Relaxed surfaces of AuPd3O4 (Cmmm)

Miller indices refer to the conventional cell with roughly a = 6.2 Å, b = 6.2 Å, c = 5.4 Å. A slab's termination, or an adsorbate's site, needn't be the most stable one. Unless it was free, the lattice is the bulk crystal's, which may come from another functional.

A (201) slab (4 Au, 16 O and 12 Pd atoms), relaxed in r2SCAN:
32
Lattice="6.0813 0 0 -3.0407 6.2582 0 0 0 24.0591" pbc="T T F"
O 0 6.121 7.307
O 3.041 6.144 7.405
Au 3.041 1.815 7.753
Pd 0 1.746 7.948
Pd -1.523 5.014 8.04
Pd 1.523 5.014 8.04
O 0 3.744 8.613
O 3.041 3.724 8.605
O 0 1.408 10.07
O 3.041 1.397 10.206
Pd 3.041 3.329 10.631
Au 0 3.371 10.673
Pd 1.523 0.249 10.766
Pd 4.558 0.249 10.766
O 3.041 5.275 11.324
O 0 5.299 11.41
O 3.041 2.955 12.647
O 0 2.979 12.733
Pd 1.523 1.747 13.292
Pd 4.558 1.747 13.292
Pd 0 4.926 13.426
Au 3.041 4.883 13.384
O 3.041 0.599 13.852
O 0 0.588 13.987
O 3.041 4.51 15.445
O 0 4.531 15.453
Pd -1.517 3.241 16.018
Pd 1.517 3.241 16.018
Pd 0 0.25 16.11
Au 3.041 0.181 16.305
O 0 2.111 16.653
O 3.041 2.133 16.751
